Relaxed structures from a DFT study of an adlayer of MeCp on Ir(211)

They can include metastable forms and reference structures, such as a clean host or a free molecule. Learned potentials proposed many of the starting structures, and made any amorphous part.

A slab (C12H14Ir120), relaxed in rev-vdW-DF2 with the first 60 atoms held:
146
Lattice="13.643 0 0 -2.7286 13.3674 0 0 0 27.5" pbc="T T F"
Ir 6.822 0 6
Ir -0.273 1.337 6
Ir 6.276 2.674 6
Ir -0.819 4.01 6
Ir 5.73 5.347 6
Ir -1.364 6.684 6
Ir 5.184 8.02 6
Ir -1.91 9.357 6
Ir 4.639 10.694 6
Ir -2.456 12.031 6
Ir 2.183 0.446 6.788
Ir 8.732 1.782 6.788
Ir 1.637 3.119 6.788
Ir 8.186 4.456 6.788
Ir 1.091 5.792 6.788
Ir 7.64 7.129 6.788
Ir 0.546 8.466 6.788
Ir 7.094 9.803 6.788
Ir 0 11.139 6.788
Ir 6.549 12.476 6.788
Ir 11.187 0.891 7.575
Ir 4.093 2.228 7.575
Ir 10.642 3.565 7.575
Ir 3.547 4.901 7.575
Ir 10.096 6.238 7.575
Ir 3.002 7.575 7.575
Ir 9.55 8.912 7.575
Ir 2.456 10.248 7.575
Ir 9.004 11.585 7.575
Ir 1.91 12.922 7.575
Ir 0 0 8.363
Ir 6.549 1.337 8.363
Ir -0.546 2.674 8.363
Ir 6.003 4.01 8.363
Ir -1.091 5.347 8.363
Ir 5.457 6.684 8.363
Ir -1.637 8.02 8.363
Ir 4.912 9.357 8.363
Ir -2.183 10.694 8.363
Ir 4.366 12.031 8.363
Ir 9.004 0.446 9.151
Ir 1.91 1.782 9.151
Ir 8.459 3.119 9.151
Ir 1.364 4.456 9.151
Ir 7.913 5.792 9.151
Ir 0.819 7.129 9.151
Ir 7.367 8.466 9.151
Ir 0.273 9.803 9.151
Ir 6.822 11.139 9.151
Ir -0.273 12.476 9.151
Ir 4.366 0.891 9.938
Ir 10.914 2.228 9.938
Ir 3.82 3.565 9.938
Ir 10.369 4.901 9.938
Ir 3.274 6.238 9.938
Ir 9.823 7.575 9.938
Ir 2.729 8.912 9.938
Ir 9.277 10.248 9.938
Ir 2.183 11.585 9.938
Ir 8.732 12.922 9.938
Ir 13.345 1.337 10.731
Ir 6.254 2.663 10.726
Ir 12.805 4.006 10.727
Ir 5.703 5.343 10.725
Ir 12.256 6.673 10.724
Ir 5.158 8.014 10.721
Ir 11.707 9.354 10.716
Ir 4.614 10.695 10.724
Ir 11.162 12.025 10.72
Ir 4.073 13.365 10.722
Ir 7.612 7.121 11.446
Ir -0.034 11.134 11.449
Ir 2.155 0.449 11.453
Ir 8.705 1.766 11.481
Ir 1.612 3.125 11.479
Ir 8.161 4.441 11.452
Ir 1.062 5.774 11.48
Ir 0.513 8.45 11.456
Ir 7.056 9.804 11.455
Ir 6.517 12.483 11.482
Ir 11.188 0.892 12.286
Ir 4.098 2.252 12.286
Ir 10.656 3.543 12.287
Ir 3.546 4.903 12.284
Ir 10.101 6.229 12.257
Ir 3.01 7.554 12.28
Ir 9.548 8.922 12.252
Ir 2.461 10.239 12.253
Ir 9.006 11.608 12.279
Ir 1.913 12.933 12.256
Ir 6.54 1.34 13.145
Ir -0.541 2.67 13.136
Ir 6 4.021 13.132
Ir 12.545 5.338 13.144
Ir 5.459 6.681 13.134
Ir 11.988 8.023 13.136
Ir 4.898 9.344 13.14
Ir 11.448 10.697 13.144
Ir 4.354 12.031 13.142
Ir 10.913 13.365 13.132
Ir 1.891 1.737 13.764
Ir 8.42 3.153 13.765
Ir 7.885 5.796 13.776
Ir 0.772 7.162 13.763
Ir 7.338 8.45 13.775
Ir 0.237 9.805 13.775
Ir 6.793 11.093 13.762
Ir -0.302 12.459 13.777
Ir 8.95 0.432 13.906
Ir 1.311 4.441 13.913
Ir 4.275 0.823 14.5
Ir 10.259 4.928 14.501
Ir 9.72 7.557 14.496
Ir 2.614 8.937 14.494
Ir 9.183 10.182 14.494
Ir 2.076 11.563 14.496
Ir 10.819 2.251 14.562
Ir 3.743 3.511 14.555
Ir 3.178 6.263 14.555
Ir 8.649 12.864 14.551
C 9.156 0.458 16.094
C 1.528 4.478 16.1
C 9.768 1.796 16.387
C 2.639 3.51 16.395
C 2.135 5.82 16.386
C 7.532 12.852 16.388
H 8.155 0.243 16.489
H 0.529 4.265 16.499
C 11.175 1.636 16.645
C 3.544 5.668 16.64
C 11.492 0.191 16.662
H 9.17 2.634 16.747
C 3.867 4.224 16.662
H 1.533 6.656 16.744
H 2.439 2.504 16.77
H 7.325 11.845 16.754
H 13.617 0.08 16.997
H 5.991 4.14 17.001
H 4.176 6.403 17.142
H 11.802 2.365 17.162
H 5.14 2.605 17.301
H 10.021 11.929 17.31
C 5.064 3.697 17.396
C 9.955 13.022 17.398
H 4.996 3.954 18.469
H 9.892 13.286 18.469

A slab (C12H14Ir120), relaxed in rev-vdW-DF2 with the first 60 atoms held:
146
Lattice="13.643 0 0 -2.7286 13.3674 0 0 0 27.5" pbc="T T F"
Ir 6.822 0 6
Ir -0.273 1.337 6
Ir 6.276 2.674 6
Ir -0.819 4.01 6
Ir 5.73 5.347 6
Ir -1.364 6.684 6
Ir 5.184 8.02 6
Ir -1.91 9.357 6
Ir 4.639 10.694 6
Ir -2.456 12.031 6
Ir 2.183 0.446 6.788
Ir 8.732 1.782 6.788
Ir 1.637 3.119 6.788
Ir 8.186 4.456 6.788
Ir 1.091 5.792 6.788
Ir 7.64 7.129 6.788
Ir 0.546 8.466 6.788
Ir 7.094 9.803 6.788
Ir 0 11.139 6.788
Ir 6.549 12.476 6.788
Ir 11.187 0.891 7.575
Ir 4.093 2.228 7.575
Ir 10.642 3.565 7.575
Ir 3.547 4.901 7.575
Ir 10.096 6.238 7.575
Ir 3.002 7.575 7.575
Ir 9.55 8.912 7.575
Ir 2.456 10.248 7.575
Ir 9.004 11.585 7.575
Ir 1.91 12.922 7.575
Ir 0 0 8.363
Ir 6.549 1.337 8.363
Ir -0.546 2.674 8.363
Ir 6.003 4.01 8.363
Ir -1.091 5.347 8.363
Ir 5.457 6.684 8.363
Ir -1.637 8.02 8.363
Ir 4.912 9.357 8.363
Ir -2.183 10.694 8.363
Ir 4.366 12.031 8.363
Ir 9.004 0.446 9.151
Ir 1.91 1.782 9.151
Ir 8.459 3.119 9.151
Ir 1.364 4.456 9.151
Ir 7.913 5.792 9.151
Ir 0.819 7.129 9.151
Ir 7.367 8.466 9.151
Ir 0.273 9.803 9.151
Ir 6.822 11.139 9.151
Ir -0.273 12.476 9.151
Ir 4.366 0.891 9.938
Ir 10.914 2.228 9.938
Ir 3.82 3.565 9.938
Ir 10.369 4.901 9.938
Ir 3.274 6.238 9.938
Ir 9.823 7.575 9.938
Ir 2.729 8.912 9.938
Ir 9.277 10.248 9.938
Ir 2.183 11.585 9.938
Ir 8.732 12.922 9.938
Ir 13.344 1.332 10.717
Ir 6.249 2.668 10.718
Ir 12.799 4.006 10.717
Ir 5.705 5.349 10.723
Ir 12.255 6.684 10.726
Ir 5.165 8.017 10.726
Ir 11.712 9.353 10.73
Ir 4.614 10.684 10.733
Ir 11.164 12.02 10.727
Ir 4.066 13.362 10.721
Ir 8.693 1.774 11.447
Ir 1.602 3.113 11.449
Ir 2.148 0.428 11.455
Ir 8.149 4.458 11.456
Ir 1.057 5.796 11.455
Ir 7.609 7.136 11.481
Ir 0.524 8.473 11.476
Ir 7.075 9.786 11.478
Ir -0.02 11.122 11.477
Ir 6.523 12.46 11.45
Ir 11.189 0.88 12.252
Ir 4.096 2.218 12.251
Ir 10.639 3.575 12.25
Ir 3.549 4.912 12.253
Ir 10.099 6.261 12.281
Ir 3.009 7.6 12.289
Ir 9.551 8.911 12.288
Ir 2.458 10.249 12.291
Ir 9.019 11.561 12.289
Ir 1.921 12.9 12.284
Ir 13.629 0 13.137
Ir 6.537 1.33 13.142
Ir 13.083 2.671 13.139
Ir 5.988 4.003 13.139
Ir 12.539 5.344 13.14
Ir 5.449 6.69 13.147
Ir -1.634 8.025 13.13
Ir 4.915 9.362 13.138
Ir -2.18 10.693 13.132
Ir 4.363 12.034 13.134
Ir 8.972 0.449 13.773
Ir 1.872 1.787 13.774
Ir 8.426 3.104 13.773
Ir 1.332 4.439 13.774
Ir 7.887 5.748 13.762
Ir 0.795 7.083 13.763
Ir 6.788 11.172 13.76
Ir -0.314 12.512 13.762
Ir 7.316 8.459 13.921
Ir 0.217 9.791 13.903
Ir 4.251 0.919 14.496
Ir 10.807 2.208 14.493
Ir 3.714 3.543 14.492
Ir 10.277 4.831 14.492
Ir 3.179 6.17 14.498
Ir 8.625 12.952 14.497
Ir 9.755 7.515 14.553
Ir 2.641 8.854 14.569
Ir 9.183 10.274 14.575
Ir 2.085 11.608 14.563
C 7.557 8.492 16.108
C 0.385 9.832 16.078
C 8.645 7.5 16.389
C 1.475 8.847 16.383
C 8.171 9.833 16.433
C 1.007 11.166 16.377
H 6.559 8.277 16.51
H -0.62 9.63 16.469
C 9.88 8.199 16.642
C 9.588 9.643 16.649
H 6.427 11.115 16.554
H 8.424 6.493 16.746
H 1.251 7.84 16.741
C 2.705 9.539 16.685
C 2.408 10.989 16.655
H 0.412 12.009 16.73
H 10.75 7.769 17.14
C 7.357 10.902 17.107
H 4.793 9.464 17.185
H 10.224 10.367 17.162
H 3.039 11.714 17.174
H 7.917 11.847 17.189
H 3.945 7.904 17.355
C 3.848 8.992 17.485
H 7.085 10.57 18.126
H 3.695 9.205 18.559

A slab (C12H14Ir120), relaxed in rev-vdW-DF2 with the first 60 atoms held:
146
Lattice="13.643 0 0 -2.7286 13.3674 0 0 0 27.5" pbc="T T F"
Ir 6.822 0 6
Ir -0.273 1.337 6
Ir 6.276 2.674 6
Ir -0.819 4.01 6
Ir 5.73 5.347 6
Ir -1.364 6.684 6
Ir 5.184 8.02 6
Ir -1.91 9.357 6
Ir 4.639 10.694 6
Ir -2.456 12.031 6
Ir 2.183 0.446 6.788
Ir 8.732 1.782 6.788
Ir 1.637 3.119 6.788
Ir 8.186 4.456 6.788
Ir 1.091 5.792 6.788
Ir 7.64 7.129 6.788
Ir 0.546 8.466 6.788
Ir 7.094 9.803 6.788
Ir 0 11.139 6.788
Ir 6.549 12.476 6.788
Ir 11.187 0.891 7.575
Ir 4.093 2.228 7.575
Ir 10.642 3.565 7.575
Ir 3.547 4.901 7.575
Ir 10.096 6.238 7.575
Ir 3.002 7.575 7.575
Ir 9.55 8.912 7.575
Ir 2.456 10.248 7.575
Ir 9.004 11.585 7.575
Ir 1.91 12.922 7.575
Ir 0 0 8.363
Ir 6.549 1.337 8.363
Ir -0.546 2.674 8.363
Ir 6.003 4.01 8.363
Ir -1.091 5.347 8.363
Ir 5.457 6.684 8.363
Ir -1.637 8.02 8.363
Ir 4.912 9.357 8.363
Ir -2.183 10.694 8.363
Ir 4.366 12.031 8.363
Ir 9.004 0.446 9.151
Ir 1.91 1.782 9.151
Ir 8.459 3.119 9.151
Ir 1.364 4.456 9.151
Ir 7.913 5.792 9.151
Ir 0.819 7.129 9.151
Ir 7.367 8.466 9.151
Ir 0.273 9.803 9.151
Ir 6.822 11.139 9.151
Ir -0.273 12.476 9.151
Ir 4.366 0.891 9.938
Ir 10.914 2.228 9.938
Ir 3.82 3.565 9.938
Ir 10.369 4.901 9.938
Ir 3.274 6.238 9.938
Ir 9.823 7.575 9.938
Ir 2.729 8.912 9.938
Ir 9.277 10.248 9.938
Ir 2.183 11.585 9.938
Ir 8.732 12.922 9.938
Ir 13.346 1.326 10.725
Ir 6.251 2.667 10.722
Ir 12.798 4.005 10.717
Ir 5.704 5.344 10.719
Ir 12.251 6.674 10.718
Ir 5.159 8.018 10.721
Ir 11.706 9.357 10.726
Ir 4.615 10.688 10.722
Ir 11.164 12.029 10.725
Ir 4.066 13.363 10.727
Ir 8.702 1.775 11.45
Ir 1.056 5.786 11.45
Ir 2.154 0.428 11.482
Ir 1.603 3.103 11.456
Ir 8.148 4.45 11.453
Ir 7.611 7.125 11.457
Ir 0.513 8.469 11.457
Ir 7.067 9.799 11.457
Ir -0.03 11.146 11.483
Ir 6.522 12.468 11.45
Ir 11.191 0.88 12.261
Ir 4.105 2.21 12.281
Ir 10.638 3.577 12.257
Ir 3.552 4.892 12.252
Ir 10.088 6.262 12.291
Ir 3.003 7.585 12.253
Ir 9.551 8.912 12.287
Ir 2.461 10.272 12.281
Ir 9.01 11.561 12.299
Ir 1.911 12.923 12.283
Ir 6.553 1.335 13.138
Ir 13.078 2.676 13.134
Ir 5.993 4.003 13.138
Ir 12.541 5.345 13.143
Ir 5.451 6.679 13.149
Ir 12.002 8.012 13.116
Ir -2.184 10.697 13.118
Ir 4.367 12.038 13.132
Ir 10.907 13.364 13.144
Ir 4.906 9.367 13.153
Ir 8.979 0.444 13.779
Ir 1.865 1.816 13.764
Ir 8.43 3.11 13.777
Ir 1.327 4.459 13.776
Ir 7.887 5.775 13.778
Ir 0.79 7.113 13.777
Ir 7.305 8.454 13.757
Ir 0.253 9.757 13.764
Ir 6.795 11.148 13.784
Ir -0.326 12.466 13.914
Ir 10.81 2.209 14.499
Ir 3.705 3.592 14.494
Ir 10.268 4.839 14.501
Ir 3.17 6.217 14.493
Ir 2.638 8.845 14.496
Ir 8.618 12.942 14.508
Ir 4.275 0.917 14.552
Ir 9.771 7.547 14.573
Ir 9.225 10.25 14.579
Ir 2.103 11.531 14.553
C -0.103 12.513 16.1
C 3.244 0.483 16.386
C 10.657 8.358 16.383
C 10.361 9.816 16.384
C 0.999 11.535 16.395
H -1.1 12.319 16.514
C 4.653 0.317 16.635
H 11.658 7.961 16.551
H 11.132 10.565 16.564
C 9.426 7.674 16.736
C 8.962 9.971 16.736
C 2.235 12.238 16.657
H 2.65 1.322 16.751
H 0.791 10.531 16.768
H 6.645 7.39 16.888
C 8.385 8.658 16.87
H 6.29 9.142 16.852
H 4.359 12.14 17.001
H 5.292 1.048 17.134
H 9.343 6.666 17.141
C 6.975 8.376 17.244
H 8.497 10.863 17.155
H 3.498 10.609 17.293
C 3.428 11.701 17.392
H 6.889 8.382 18.347
H 3.359 11.955 18.466

A slab (C18H21Ir120), relaxed in rev-vdW-DF2 with the first 60 atoms held:
159
Lattice="13.643 0 0 -2.7286 13.3674 0 0 0 27.5" pbc="T T F"
Ir 6.822 0 6
Ir -0.273 1.337 6
Ir 6.276 2.674 6
Ir -0.819 4.01 6
Ir 5.73 5.347 6
Ir -1.364 6.684 6
Ir 5.184 8.02 6
Ir -1.91 9.357 6
Ir 4.639 10.694 6
Ir -2.456 12.031 6
Ir 2.183 0.446 6.788
Ir 8.732 1.782 6.788
Ir 1.637 3.119 6.788
Ir 8.186 4.456 6.788
Ir 1.091 5.792 6.788
Ir 7.64 7.129 6.788
Ir 0.546 8.466 6.788
Ir 7.094 9.803 6.788
Ir 0 11.139 6.788
Ir 6.549 12.476 6.788
Ir 11.187 0.891 7.575
Ir 4.093 2.228 7.575
Ir 10.642 3.565 7.575
Ir 3.547 4.901 7.575
Ir 10.096 6.238 7.575
Ir 3.002 7.575 7.575
Ir 9.55 8.912 7.575
Ir 2.456 10.248 7.575
Ir 9.004 11.585 7.575
Ir 1.91 12.922 7.575
Ir 0 0 8.363
Ir 6.549 1.337 8.363
Ir -0.546 2.674 8.363
Ir 6.003 4.01 8.363
Ir -1.091 5.347 8.363
Ir 5.457 6.684 8.363
Ir -1.637 8.02 8.363
Ir 4.912 9.357 8.363
Ir -2.183 10.694 8.363
Ir 4.366 12.031 8.363
Ir 9.004 0.446 9.151
Ir 1.91 1.782 9.151
Ir 8.459 3.119 9.151
Ir 1.364 4.456 9.151
Ir 7.913 5.792 9.151
Ir 0.819 7.129 9.151
Ir 7.367 8.466 9.151
Ir 0.273 9.803 9.151
Ir 6.822 11.139 9.151
Ir -0.273 12.476 9.151
Ir 4.366 0.891 9.938
Ir 10.914 2.228 9.938
Ir 3.82 3.565 9.938
Ir 10.369 4.901 9.938
Ir 3.274 6.238 9.938
Ir 9.823 7.575 9.938
Ir 2.729 8.912 9.938
Ir 9.277 10.248 9.938
Ir 2.183 11.585 9.938
Ir 8.732 12.922 9.938
Ir 13.347 1.328 10.731
Ir 6.25 2.657 10.724
Ir 12.8 4.005 10.721
Ir 5.7 5.341 10.719
Ir 12.254 6.677 10.715
Ir 5.155 8.021 10.712
Ir 11.707 9.36 10.721
Ir 4.614 10.695 10.725
Ir 11.169 12.027 10.724
Ir 4.071 13.364 10.729
Ir 1.063 5.781 11.45
Ir 2.17 0.434 11.479
Ir 8.713 1.765 11.476
Ir 1.622 3.105 11.454
Ir 8.152 4.44 11.458
Ir 7.604 7.122 11.453
Ir 0.514 8.466 11.453
Ir 7.059 9.807 11.455
Ir -0.028 11.146 11.478
Ir 6.525 12.483 11.478
Ir 10.099 6.23 12.247
Ir 11.19 0.892 12.287
Ir 4.1 2.227 12.332
Ir 10.651 3.544 12.28
Ir 3.549 4.896 12.296
Ir 3 7.557 12.273
Ir 9.55 8.922 12.251
Ir 2.464 10.262 12.275
Ir 9.01 11.612 12.287
Ir 1.911 12.927 12.287
Ir 0.006 0.007 13.134
Ir 6.558 1.336 13.135
Ir -0.545 2.671 13.135
Ir 5.997 4.006 13.099
Ir 12.538 5.344 13.144
Ir 5.45 6.691 13.095
Ir 11.992 8.011 13.135
Ir 4.902 9.352 13.144
Ir 11.449 10.7 13.144
Ir 4.37 12.035 13.127
Ir 1.876 1.804 13.767
Ir 8.426 3.153 13.765
Ir 1.302 4.453 13.751
Ir 7.88 5.797 13.788
Ir 0.782 7.122 13.769
Ir 7.342 8.455 13.777
Ir 0.236 9.757 13.755
Ir 6.8 11.094 13.766
Ir 8.951 0.438 13.913
Ir -0.331 12.455 13.91
Ir 10.264 4.931 14.494
Ir 9.725 7.559 14.492
Ir 2.623 8.877 14.485
Ir 9.188 10.184 14.497
Ir 2.102 11.512 14.547
Ir 4.287 0.873 14.568
Ir 10.827 2.257 14.558
Ir 3.746 3.575 14.596
Ir 3.198 6.26 14.587
Ir 8.653 12.867 14.566
H 6.884 5.61 15.814
C 9.151 0.491 16.089
C -0.114 12.461 16.091
C 3.265 0.412 16.392
C 9.772 1.827 16.38
C 0.961 11.457 16.372
C 7.518 12.876 16.392
H 8.15 0.296 16.492
H -1.114 12.264 16.493
C 4.671 0.206 16.643
C 11.178 1.656 16.644
C 2.947 4.082 16.554
C 2.655 5.546 16.555
C 11.48 0.207 16.672
H 9.179 2.67 16.736
C 4.384 3.933 16.662
C 4.976 5.249 16.703
C 3.927 6.233 16.663
H 0.725 10.445 16.708
C 2.213 12.116 16.661
H 2.689 1.252 16.782
C 6.408 5.532 16.839
H 7.301 11.871 16.762
H 2.218 3.36 16.924
H 1.706 5.949 16.908
H 4.911 3.054 17.03
H 4.074 7.26 16.998
H 13.575 0.177 17.14
H 4.326 11.871 17.05
H 5.325 0.904 17.169
H 11.811 2.383 17.156
H 6.604 6.5 17.322
H 3.348 10.422 17.348
H 10.04 11.962 17.308
H 6.949 4.723 17.35
C 3.355 11.519 17.43
C 9.917 13.044 17.452
H 3.285 11.794 18.498
H 9.775 13.242 18.53

A slab (C18H21Ir120), relaxed in rev-vdW-DF2 with the first 60 atoms held:
159
Lattice="13.643 0 0 -2.7286 13.3674 0 0 0 27.5" pbc="T T F"
Ir 6.822 0 6
Ir -0.273 1.337 6
Ir 6.276 2.674 6
Ir -0.819 4.01 6
Ir 5.73 5.347 6
Ir -1.364 6.684 6
Ir 5.184 8.02 6
Ir -1.91 9.357 6
Ir 4.639 10.694 6
Ir -2.456 12.031 6
Ir 2.183 0.446 6.788
Ir 8.732 1.782 6.788
Ir 1.637 3.119 6.788
Ir 8.186 4.456 6.788
Ir 1.091 5.792 6.788
Ir 7.64 7.129 6.788
Ir 0.546 8.466 6.788
Ir 7.094 9.803 6.788
Ir 0 11.139 6.788
Ir 6.549 12.476 6.788
Ir 11.187 0.891 7.575
Ir 4.093 2.228 7.575
Ir 10.642 3.565 7.575
Ir 3.547 4.901 7.575
Ir 10.096 6.238 7.575
Ir 3.002 7.575 7.575
Ir 9.55 8.912 7.575
Ir 2.456 10.248 7.575
Ir 9.004 11.585 7.575
Ir 1.91 12.922 7.575
Ir 0 0 8.363
Ir 6.549 1.337 8.363
Ir -0.546 2.674 8.363
Ir 6.003 4.01 8.363
Ir -1.091 5.347 8.363
Ir 5.457 6.684 8.363
Ir -1.637 8.02 8.363
Ir 4.912 9.357 8.363
Ir -2.183 10.694 8.363
Ir 4.366 12.031 8.363
Ir 9.004 0.446 9.151
Ir 1.91 1.782 9.151
Ir 8.459 3.119 9.151
Ir 1.364 4.456 9.151
Ir 7.913 5.792 9.151
Ir 0.819 7.129 9.151
Ir 7.367 8.466 9.151
Ir 0.273 9.803 9.151
Ir 6.822 11.139 9.151
Ir -0.273 12.476 9.151
Ir 4.366 0.891 9.938
Ir 10.914 2.228 9.938
Ir 3.82 3.565 9.938
Ir 10.369 4.901 9.938
Ir 3.274 6.238 9.938
Ir 9.823 7.575 9.938
Ir 2.729 8.912 9.938
Ir 9.277 10.248 9.938
Ir 2.183 11.585 9.938
Ir 8.732 12.922 9.938
Ir 13.338 1.335 10.717
Ir 6.251 2.676 10.72
Ir 12.798 4.012 10.726
Ir 5.712 5.344 10.724
Ir 12.256 6.68 10.73
Ir 5.161 8.012 10.731
Ir 11.708 9.342 10.726
Ir 4.614 10.689 10.721
Ir 11.159 12.024 10.716
Ir 4.067 13.362 10.715
Ir 6.52 12.466 11.45
Ir 2.146 0.44 11.453
Ir 8.702 1.782 11.453
Ir 1.6 3.123 11.456
Ir 8.157 4.463 11.478
Ir 1.067 5.799 11.478
Ir 7.626 7.119 11.479
Ir 0.526 8.449 11.478
Ir 7.08 9.788 11.454
Ir -0.03 11.123 11.453
Ir 1.913 12.914 12.247
Ir 11.188 0.86 12.291
Ir 4.095 2.239 12.25
Ir 10.649 3.579 12.279
Ir 3.552 4.93 12.287
Ir 10.095 6.246 12.288
Ir 3.004 7.577 12.288
Ir 9.558 8.911 12.331
Ir 2.466 10.228 12.28
Ir 9.005 11.58 12.274
Ir 0.002 0.003 13.093
Ir 6.527 1.332 13.13
Ir 13.088 2.671 13.145
Ir 5.988 4.015 13.144
Ir -1.088 5.352 13.13
Ir 5.458 6.689 13.13
Ir -1.631 8.019 13.137
Ir 4.916 9.361 13.135
Ir -2.184 10.697 13.106
Ir 4.354 12.03 13.146
Ir 6.764 11.14 13.748
Ir 8.965 0.441 13.768
Ir 1.886 1.771 13.778
Ir 8.419 3.073 13.755
Ir 1.342 4.41 13.767
Ir 7.329 8.487 13.769
Ir 0.237 9.84 13.763
Ir -0.297 12.48 13.775
Ir 7.851 5.772 13.903
Ir 0.765 7.123 13.912
Ir 4.263 0.873 14.493
Ir 10.801 2.205 14.487
Ir 3.729 3.501 14.497
Ir 2.078 11.616 14.495
Ir 10.285 4.837 14.553
Ir 3.194 6.185 14.566
Ir 9.733 7.561 14.569
Ir 2.643 8.943 14.557
Ir 9.216 10.279 14.565
Ir 8.67 12.953 14.632
C 8.05 5.77 16.081
C 0.966 7.182 16.089
H -2.469 13.053 16.188
C 10.224 12.528 16.27
C 9.145 4.789 16.375
C 2.061 6.198 16.394
C 8.67 7.101 16.38
C 1.587 8.517 16.379
C 10.109 11.051 16.351
H 7.051 5.554 16.477
H -0.036 6.989 16.491
C 2.992 8.346 16.644
C 8.708 10.768 16.602
H 5.925 11.523 16.602
H 8.926 3.777 16.721
C 10.378 5.48 16.672
C 3.294 6.897 16.672
C 10.075 6.931 16.654
H 8.065 7.934 16.738
H 0.994 9.361 16.734
H 10.951 10.431 16.665
C 8.005 12.082 16.688
C 8.999 13.121 16.739
H 1.843 5.195 16.765
H 6.206 13.227 17.015
H 11.599 0.758 17.14
H 12.494 5.272 17.067
H 5.39 6.864 17.138
H 10.7 7.652 17.188
H 3.625 9.072 17.158
H 8.335 9.917 17.176
C 6.59 12.207 17.153
H 4.58 5.284 17.313
H 11.541 3.808 17.367
C 11.528 4.905 17.445
C 4.46 6.367 17.453
H 6.531 11.949 18.226
H 11.451 5.183 18.512
H 4.319 6.569 18.531

A slab (C18H21Ir120), relaxed in rev-vdW-DF2 with the first 60 atoms held:
159
Lattice="13.643 0 0 -2.7286 13.3674 0 0 0 27.5" pbc="T T F"
Ir 6.822 0 6
Ir -0.273 1.337 6
Ir 6.276 2.674 6
Ir -0.819 4.01 6
Ir 5.73 5.347 6
Ir -1.364 6.684 6
Ir 5.184 8.02 6
Ir -1.91 9.357 6
Ir 4.639 10.694 6
Ir -2.456 12.031 6
Ir 2.183 0.446 6.788
Ir 8.732 1.782 6.788
Ir 1.637 3.119 6.788
Ir 8.186 4.456 6.788
Ir 1.091 5.792 6.788
Ir 7.64 7.129 6.788
Ir 0.546 8.466 6.788
Ir 7.094 9.803 6.788
Ir 0 11.139 6.788
Ir 6.549 12.476 6.788
Ir 11.187 0.891 7.575
Ir 4.093 2.228 7.575
Ir 10.642 3.565 7.575
Ir 3.547 4.901 7.575
Ir 10.096 6.238 7.575
Ir 3.002 7.575 7.575
Ir 9.55 8.912 7.575
Ir 2.456 10.248 7.575
Ir 9.004 11.585 7.575
Ir 1.91 12.922 7.575
Ir 0 0 8.363
Ir 6.549 1.337 8.363
Ir -0.546 2.674 8.363
Ir 6.003 4.01 8.363
Ir -1.091 5.347 8.363
Ir 5.457 6.684 8.363
Ir -1.637 8.02 8.363
Ir 4.912 9.357 8.363
Ir -2.183 10.694 8.363
Ir 4.366 12.031 8.363
Ir 9.004 0.446 9.151
Ir 1.91 1.782 9.151
Ir 8.459 3.119 9.151
Ir 1.364 4.456 9.151
Ir 7.913 5.792 9.151
Ir 0.819 7.129 9.151
Ir 7.367 8.466 9.151
Ir 0.273 9.803 9.151
Ir 6.822 11.139 9.151
Ir -0.273 12.476 9.151
Ir 4.366 0.891 9.938
Ir 10.914 2.228 9.938
Ir 3.82 3.565 9.938
Ir 10.369 4.901 9.938
Ir 3.274 6.238 9.938
Ir 9.823 7.575 9.938
Ir 2.729 8.912 9.938
Ir 9.277 10.248 9.938
Ir 2.183 11.585 9.938
Ir 8.732 12.922 9.938
Ir 13.348 1.329 10.726
Ir 6.248 2.663 10.717
Ir 12.8 4.006 10.717
Ir 5.7 5.339 10.72
Ir 12.254 6.679 10.715
Ir 5.155 8.028 10.718
Ir 11.708 9.358 10.725
Ir 4.619 10.691 10.724
Ir 11.168 12.026 10.728
Ir 4.067 13.359 10.731
Ir 2.169 0.433 11.479
Ir 8.707 1.767 11.451
Ir 1.612 3.104 11.456
Ir 8.149 4.449 11.453
Ir 1.064 5.783 11.45
Ir 7.604 7.131 11.459
Ir 0.516 8.467 11.454
Ir 7.064 9.809 11.479
Ir -0.02 11.147 11.474
Ir 6.529 12.46 11.479
Ir 10.642 3.555 12.25
Ir 10.095 6.25 12.247
Ir 11.201 0.873 12.284
Ir 4.096 2.229 12.324
Ir 3.549 4.898 12.295
Ir 3.003 7.557 12.277
Ir 9.553 8.937 12.282
Ir 2.466 10.266 12.28
Ir 9.008 11.587 12.287
Ir 1.911 12.928 12.288
Ir 0.007 -0.001 13.13
Ir 6.55 1.342 13.137
Ir 13.085 2.668 13.145
Ir 6 4.001 13.101
Ir 12.534 5.349 13.141
Ir 5.448 6.686 13.094
Ir 11.996 8.016 13.138
Ir 4.906 9.361 13.148
Ir -2.18 10.7 13.128
Ir 4.371 12.036 13.129
Ir 1.297 4.454 13.75
Ir 8.968 0.483 13.764
Ir 1.869 1.806 13.764
Ir 8.432 3.121 13.779
Ir 7.885 5.779 13.788
Ir 0.784 7.121 13.77
Ir 7.349 8.426 13.765
Ir 0.242 9.761 13.758
Ir 6.772 11.119 13.911
Ir -0.331 12.449 13.911
Ir 10.81 2.257 14.497
Ir 10.27 4.882 14.493
Ir 9.741 7.511 14.493
Ir 2.624 8.88 14.49
Ir 4.276 0.878 14.561
Ir 3.739 3.576 14.593
Ir 3.199 6.26 14.586
Ir 9.216 10.193 14.561
Ir 2.107 11.519 14.556
Ir 8.632 12.942 14.559
H 6.88 5.621 15.803
C 6.986 11.149 16.093
C -0.124 12.457 16.086
C 3.219 0.427 16.377
C 8.107 10.196 16.392
C 0.977 11.48 16.384
C 7.573 12.498 16.383
H 5.993 10.913 16.492
H -1.12 12.239 16.491
C 4.626 0.26 16.643
C 2.949 4.083 16.553
C 2.654 5.546 16.555
C 9.315 10.942 16.642
H 2.617 1.259 16.743
C 4.388 3.939 16.654
C 4.975 5.257 16.697
C 3.922 6.237 16.664
H 0.763 10.47 16.739
C 2.206 12.181 16.669
C 8.985 12.387 16.666
H 6.957 13.331 16.731
C 6.407 5.542 16.83
H 7.918 9.192 16.773
H 2.224 3.36 16.928
H 1.703 5.945 16.908
H 4.921 3.063 17.019
H 4.065 7.264 17.001
H 13.552 0.088 17.053
H 4.299 12.165 17.149
H 5.262 0.974 17.172
H 10.196 10.545 17.151
H 6.954 4.734 17.335
H 6.6 6.509 17.316
H 3.505 10.574 17.291
C 12.525 0.017 17.442
H 12.079 1.019 17.379
C 3.372 11.653 17.45
H 3.222 11.835 18.53
H 9.854 13.088 18.505
